Relaxed surfaces of BaSrTa2O4N2 (Pmma)

Miller indices refer to the conventional cell with roughly a = 5.8 Å, b = 8.0 Å, c = 5.8 Å. A slab's termination, or an adsorbate's site, needn't be the most stable one. Unless it was free, the lattice is the bulk crystal's, which may come from another functional.

A (021) slab (8 Ba, 16 N, 32 O, 8 Sr and 16 Ta atoms), relaxed in r2SCAN+rVV10 with the first 28 atoms held:
80
Lattice="5.7604 0 0 0 14.092 0 0 0 29.019" pbc="T T F"
Ta 4.32 6.822 12.133
O 1.44 10.219 12.169
N 0 12.658 12.743
N 2.88 12.658 12.743
N 0 5.777 12.981
N 2.88 5.777 12.981
Ba 1.44 1.04 13.644
Sr 1.44 8.106 13.63
O 4.32 8.216 13.554
Ta 1.44 11.614 13.59
O 4.32 0.949 13.707
Ta 1.44 4.615 13.659
O 0 3.298 14.491
O 2.88 3.298 14.491
O 0 10.369 14.528
O 2.88 10.369 14.528
O 1.44 12.718 15.312
Ta 4.32 2.054 15.429
Sr 4.32 5.561 15.389
Ta 4.32 9.052 15.36
Ba 4.32 12.627 15.375
O 1.44 5.451 15.465
N 0 7.89 16.038
N 2.88 7.89 16.038
N 0 1.009 16.276
N 2.88 1.009 16.276
O 4.32 3.448 16.85
Ta 1.44 6.845 16.886
O 4.249 12.679 7.535
O 4.26 5.575 7.568
Ba 4.304 7.971 8.614
Sr 4.171 0.881 8.674
O 1.452 8.007 8.874
O 1.571 0.701 8.969
Ta 4.305 4.386 8.961
Ta 4.309 11.598 9.009
N 5.736 3.167 9.266
N 2.817 3.305 9.379
N 0.031 10.515 9.537
N 2.848 10.539 9.607
Ta 1.397 2.132 10.139
Ta 1.424 9.297 10.221
O 4.356 13.035 10.25
O 4.361 5.682 10.396
Ba 1.445 5.783 10.385
Sr 1.417 12.818 10.47
O 2.928 8.035 11.175
O 5.732 8.057 11.19
O 0.026 1.03 11.271
O 2.937 1.046 11.273
O 1.425 3.426 12.01
Ba 4.31 3.264 12.121
Sr 4.312 10.271 12.122
Ta 4.305 13.855 12.11
Sr 1.432 3.396 16.897
Ba 1.43 10.403 16.898
Ta 1.425 13.904 16.909
O 4.306 10.241 17.009
O 0.057 12.621 17.747
O 2.907 12.637 17.748
O 0.047 5.632 17.844
O 2.852 5.61 17.829
Sr 4.297 0.849 18.549
Ba 4.325 7.884 18.634
O 1.481 7.985 18.623
O 1.476 0.632 18.769
Ta 4.305 4.37 18.798
Ta 4.277 11.535 18.88
N 5.728 3.128 19.412
N 2.911 3.152 19.482
N 5.697 10.362 19.64
N 2.856 10.5 19.753
Ta 1.429 2.069 20.01
O 4.332 5.66 20.145
Ta 1.425 9.281 20.058
O 4.451 12.966 20.05
Sr 1.291 12.786 20.345
Ba 1.424 5.696 20.405
O 1.368 0.988 21.484
O 1.38 8.092 21.451

A (021) slab (8 Ba, 16 N, 32 O, 8 Sr and 16 Ta atoms), relaxed in r2SCAN+rVV10 with the first 38 atoms held:
80
Lattice="5.7604 0 0 0 14.092 0 0 0 30.5563" pbc="T T F"
N 0 10.545 12.16
N 2.88 10.545 12.16
O 4.32 12.984 12.733
Ta 1.44 2.29 12.769
Ba 1.44 5.809 12.823
Ta 1.44 9.383 12.838
Sr 1.44 12.874 12.809
O 4.32 5.717 12.886
O 0 1.045 13.707
O 2.88 1.045 13.707
O 0 8.066 13.67
O 2.88 8.066 13.67
O 1.44 3.394 14.491
Ta 4.32 13.821 14.54
Ba 4.32 3.303 14.555
Ta 4.32 6.822 14.608
O 1.44 10.219 14.644
Sr 4.32 10.329 14.568
N 0 12.658 15.217
N 2.88 12.658 15.217
N 0 5.777 15.456
N 2.88 5.777 15.456
O 4.32 8.216 16.029
Ba 1.44 1.04 16.118
Ta 1.44 4.615 16.133
Sr 1.44 8.106 16.105
Ta 1.44 11.614 16.065
O 4.32 0.949 16.182
O 0 3.298 16.966
O 2.88 3.298 16.966
O 0 10.369 17.003
O 2.88 10.369 17.003
Ta 4.32 9.052 17.835
O 1.44 12.718 17.787
Ta 4.32 2.054 17.904
O 1.44 5.451 17.94
Sr 4.32 5.561 17.864
Ba 4.32 12.627 17.85
O 1.44 12.683 8.084
Ba 4.32 12.699 8.09
Ta 4.32 2.14 8.157
N 2.881 1.107 8.635
N 5.759 1.107 8.635
O 4.32 3.565 9.323
Ta 1.44 13.961 9.5
O 4.32 10.554 9.597
Ba 1.44 10.449 9.666
Sr 1.44 3.804 9.796
O 2.899 12.878 10.366
O 5.742 12.878 10.366
O 2.917 5.651 10.468
O 5.724 5.651 10.468
Ba 4.32 7.991 11.141
Ta 4.32 4.629 11.211
O 1.44 8.342 11.23
O 1.44 0.889 11.269
Ta 4.32 11.513 11.329
Sr 4.32 1.023 11.4
N 2.887 3.26 11.912
N 5.754 3.26 11.912
N 0.044 7.839 18.522
N 2.836 7.839 18.522
N 2.882 1.154 18.814
N 5.758 1.154 18.814
Sr 1.44 3.242 19.286
O 4.32 3.564 19.345
Ta 1.44 6.778 19.272
O 4.32 10.217 19.28
Ba 1.44 10.455 19.5
Ta 1.44 13.831 19.469
O 0.05 12.839 20.234
O 2.831 12.839 20.234
O 2.885 5.67 20.42
O 5.755 5.67 20.42
Sr 4.32 0.569 20.922
Ta 4.32 4.483 20.946
O 1.44 0.915 21.378
N 2.947 3.297 21.954
N 5.694 3.297 21.954
Ta 1.44 2.39 22.493

A (001) slab (4 Ba, 8 N, 16 O, 4 Sr and 8 Ta atoms), relaxed in r2SCAN+rVV10 with the first 16 atoms held:
40
Lattice="5.7604 0 0 0 8.0125 0 0 0 27.3925" pbc="T T F"
Ta 1.44 2.045 12.14
Ta 1.44 5.968 12.14
O 1.44 0 12.21
Ba 4.32 0 12.321
Sr 4.32 4.006 12.345
O 1.44 4.006 12.479
O 0 1.981 13.696
O 2.88 1.981 13.696
O 0 6.032 13.696
O 2.88 6.032 13.696
O 4.32 4.006 14.914
Sr 1.44 4.006 15.048
Ba 1.44 0 15.071
O 4.32 0 15.183
Ta 4.32 2.045 15.253
Ta 4.32 5.968 15.253
O 2.762 2.04 8.214
O 0.118 5.972 8.214
Ba 1.44 0 9.138
Sr 1.44 4.006 9.198
O 4.32 4.006 9.202
O 4.32 0 9.392
Ta 4.125 2.049 9.507
Ta 4.515 5.964 9.507
N 0.217 2.118 10.616
N 2.663 5.895 10.616
N 3.049 2.149 10.995
N 5.592 5.863 10.995
N 0.169 2.149 16.397
N 2.712 5.863 16.397
N 3.097 2.118 16.777
N 5.543 5.895 16.777
Ta 1.245 2.049 17.886
Ta 1.635 5.964 17.886
O 1.44 0 18
O 1.44 4.006 18.191
Sr 4.32 4.006 18.195
Ba 4.32 0 18.255
O 5.642 2.04 19.179
O 2.998 5.972 19.179

A (010) slab (4 Ba, 8 N, 16 O, 4 Sr and 8 Ta atoms), relaxed in r2SCAN+rVV10 with the first 20 atoms held:
40
Lattice="5.7604 0 0 0 5.7963 0 0 0 29.844" pbc="T T F"
Sr 1.44 1.547 11.906
O 4.32 1.681 11.906
O 1.44 4.116 11.906
Sr 4.32 4.249 11.906
N 0 0 13.765
N 2.88 0 13.765
Ta 4.32 1.341 13.868
O 0 2.898 13.932
O 2.88 2.898 13.932
Ta 1.44 4.455 13.868
O 4.32 1.412 15.912
Ba 1.44 1.523 15.912
Ba 4.32 4.273 15.912
O 1.44 4.385 15.912
O 0 2.898 17.893
O 2.88 2.898 17.893
Ta 4.32 1.341 17.957
Ta 1.44 4.455 17.957
N 0 0 18.06
N 2.88 0 18.06
O 4.32 1.448 7.931
O 1.44 4.348 7.931
Ba 1.44 1.504 8.014
Ba 4.32 4.293 8.014
Ta 4.32 1.343 9.897
O 0 2.898 9.869
O 2.88 2.898 9.869
Ta 1.44 4.453 9.897
N 0 0 9.999
N 2.88 0 9.999
O 4.32 1.658 19.943
O 1.44 4.138 19.943
Sr 1.44 1.531 20.066
Sr 4.32 4.265 20.066
N 0 0 21.799
N 2.88 0 21.799
Ta 4.32 1.367 21.811
Ta 1.44 4.429 21.811
O 0 2.898 21.965
O 2.88 2.898 21.965

A (010) slab (4 Ba, 8 N, 16 O, 4 Sr and 8 Ta atoms), relaxed in r2SCAN+rVV10 with the first 16 atoms held:
40
Lattice="5.7604 0 0 0 5.7963 0 0 0 31.8249" pbc="T T F"
N 0 0 13.765
N 2.88 0 13.765
Ta 4.32 1.341 13.868
O 0 2.898 13.932
O 2.88 2.898 13.932
Ta 1.44 4.455 13.868
O 4.32 1.412 15.912
Ba 1.44 1.523 15.912
Ba 4.32 4.273 15.912
O 1.44 4.385 15.912
O 0 2.898 17.893
O 2.88 2.898 17.893
Ta 4.32 1.341 17.957
Ta 1.44 4.455 17.957
N 0 0 18.06
N 2.88 0 18.06
O 4.32 1.382 7.908
Ba 1.44 1.442 8.038
Ta 4.32 1.26 9.739
O 0.096 2.858 9.79
O 2.784 2.858 9.79
N 0.045 5.74 9.948
N 2.835 5.74 9.948
Ta 1.44 4.365 10.084
Sr 4.32 4.218 11.825
Sr 1.44 1.492 11.902
O 4.32 1.653 11.881
O 1.44 4.076 11.929
O 4.32 1.72 19.896
O 1.44 4.143 19.944
Sr 4.32 4.304 19.923
Sr 1.44 1.578 20
Ta 4.32 1.431 21.741
N 2.926 0.056 21.876
N 5.715 0.056 21.876
O 2.977 2.938 22.035
O 5.664 2.938 22.035
Ta 1.44 4.536 22.086
Ba 4.32 4.355 23.787
O 1.44 4.415 23.917

A (001) slab (6 Ba, 12 N, 24 O, 6 Sr and 12 Ta atoms), relaxed in r2SCAN+rVV10 with the first 24 atoms held:
60
Lattice="5.7604 0 0 0 8.0125 0 0 0 33.1888" pbc="T T F"
O 0 1.981 13.696
O 2.88 1.981 13.696
O 0 6.032 13.696
O 2.88 6.032 13.696
O 4.32 4.006 14.914
Sr 1.44 4.006 15.048
Ba 1.44 0 15.071
O 4.32 0 15.183
Ta 4.32 2.045 15.253
Ta 4.32 5.968 15.253
N 0 2.148 16.594
N 2.88 2.148 16.594
N 0 5.865 16.594
N 2.88 5.865 16.594
Ta 1.44 2.045 17.936
Ta 1.44 5.968 17.936
O 1.44 0 18.006
Ba 4.32 0 18.117
Sr 4.32 4.006 18.141
O 1.44 4.006 18.275
O 0 1.981 19.493
O 2.88 1.981 19.493
O 0 6.032 19.493
O 2.88 6.032 19.493
O 2.737 2.05 8.201
O 0.143 5.962 8.201
Ba 1.44 0 9.119
Sr 1.44 4.006 9.215
O 4.32 4.006 9.213
O 4.32 0 9.376
Ta 4.088 2.048 9.507
Ta 4.552 5.965 9.507
N 0.174 2.104 10.621
N 2.706 5.908 10.621
N 3.001 2.138 10.983
N 5.64 5.875 10.983
Ta 1.363 2.033 12.131
Ta 1.517 5.979 12.131
O 1.44 0 12.23
Ba 4.32 0 12.336
Sr 4.32 4.006 12.373
O 1.44 4.006 12.466
O 4.32 4.006 20.722
Sr 1.44 4.006 20.816
Ba 1.44 0 20.853
O 4.32 0 20.959
Ta 4.243 2.033 21.058
Ta 4.397 5.979 21.058
N 0.121 2.138 22.206
N 2.759 5.875 22.206
N 3.054 2.104 22.568
N 5.586 5.908 22.568
Ta 1.208 2.048 23.682
Ta 1.672 5.965 23.682
O 1.44 0 23.813
O 1.44 4.006 23.975
Sr 4.32 4.006 23.974
Ba 4.32 0 24.07
O 5.617 2.05 24.988
O 3.023 5.962 24.988

A (021) slab (12 Ba, 24 N, 48 O, 12 Sr and 24 Ta atoms), relaxed in r2SCAN+rVV10 with the first 36 atoms held:
120
Lattice="5.7604 0 0 0 14.092 0 0 0 35.6103" pbc="T T F"
O 1.44 12.718 15.312
Ta 4.32 2.054 15.429
Sr 4.32 5.561 15.389
Ta 4.32 9.052 15.36
Ba 4.32 12.627 15.375
O 1.44 5.451 15.465
N 0 7.89 16.038
N 2.88 7.89 16.038
N 0 1.009 16.276
N 2.88 1.009 16.276
O 4.32 3.448 16.85
Sr 1.44 3.338 16.926
Ta 1.44 6.845 16.886
Ba 1.44 10.364 16.939
O 4.32 10.273 17.003
Ta 1.44 13.939 16.954
O 0 5.601 17.823
O 2.88 5.601 17.823
O 0 12.622 17.787
O 2.88 12.622 17.787
O 1.44 7.95 18.608
Sr 4.32 0.793 18.685
Ta 4.32 4.284 18.656
Ba 4.32 7.859 18.671
Ta 4.32 11.378 18.724
O 1.44 0.683 18.761
N 0 3.122 19.334
N 2.88 3.122 19.334
N 0 10.333 19.572
N 2.88 10.333 19.572
O 4.32 12.772 20.145
Ta 1.44 2.077 20.181
Ba 1.44 5.596 20.235
Ta 1.44 9.17 20.25
Sr 1.44 12.662 20.221
O 4.32 5.505 20.298
O 4.227 5.576 7.548
O 4.153 12.718 7.534
Ba 4.275 7.978 8.58
Sr 4.148 0.899 8.679
O 1.533 8.009 8.848
O 1.571 0.72 8.948
Ta 4.296 4.413 8.96
Ta 4.295 11.621 8.988
N 5.724 3.177 9.249
N 2.809 3.344 9.405
N 0.011 10.47 9.404
N 2.833 10.605 9.634
Ta 1.371 2.144 10.119
Ta 1.391 9.319 10.168
O 4.465 13.035 10.247
O 4.38 5.731 10.371
Ba 1.44 5.81 10.373
Sr 1.398 12.842 10.468
O 2.982 1.044 11.231
O 0.034 8.097 11.184
O 2.983 8.087 11.172
O 0.074 1.058 11.285
O 1.439 3.424 12.002
Ba 4.298 3.273 12.107
Ta 4.288 6.867 12.142
O 1.438 10.27 12.097
Sr 4.26 10.286 12.099
Ta 4.279 13.856 12.112
N 2.911 12.665 12.73
N 0.022 12.669 12.756
N 0.038 5.79 12.936
N 2.91 5.788 12.944
Ba 1.439 1.049 13.641
Ta 1.403 4.59 13.612
Sr 1.415 8.118 13.594
O 4.366 8.214 13.562
Ta 1.393 11.574 13.562
O 4.337 0.948 13.722
O 0.024 3.301 14.49
O 2.921 3.303 14.474
O 0.041 10.357 14.527
O 2.923 10.361 14.49
O 0.041 0.828 21.137
O 2.904 0.83 21.121
O 0.043 7.862 21.12
O 2.921 7.865 21.083
O 1.457 3.183 21.888
Ba 4.319 3.081 21.969
Ta 4.273 6.649 22.049
O 1.486 10.009 22.048
Sr 4.296 10.105 22.016
Ta 4.283 13.633 21.998
N 0.03 12.435 22.666
N 2.918 12.433 22.674
N 0.031 5.557 22.88
N 2.902 5.554 22.854
Ba 1.417 0.858 23.503
Ta 1.399 4.367 23.498
Sr 1.38 7.937 23.512
O 4.318 7.952 23.514
Ta 1.408 11.356 23.468
O 4.319 0.706 23.608
O 2.954 3.073 24.325
O 0.102 3.087 24.38
O 0.103 10.136 24.439
O 2.914 10.126 24.426
Sr 4.278 5.381 25.142
Ba 4.32 12.413 25.237
O 1.499 12.492 25.239
O 1.585 5.188 25.363
Ta 4.272 8.904 25.443
Ta 4.251 1.987 25.491
N 5.713 7.618 25.976
N 5.69 0.787 26.205
N 2.892 7.753 26.206
N 2.844 0.954 26.362
Ta 1.414 6.602 26.623
O 4.451 3.41 26.662
Ta 1.416 13.81 26.651
O 4.413 10.214 26.762
Sr 1.267 3.232 26.931
Ba 1.395 10.245 27.03
O 1.273 5.505 28.077
O 1.347 12.647 28.062
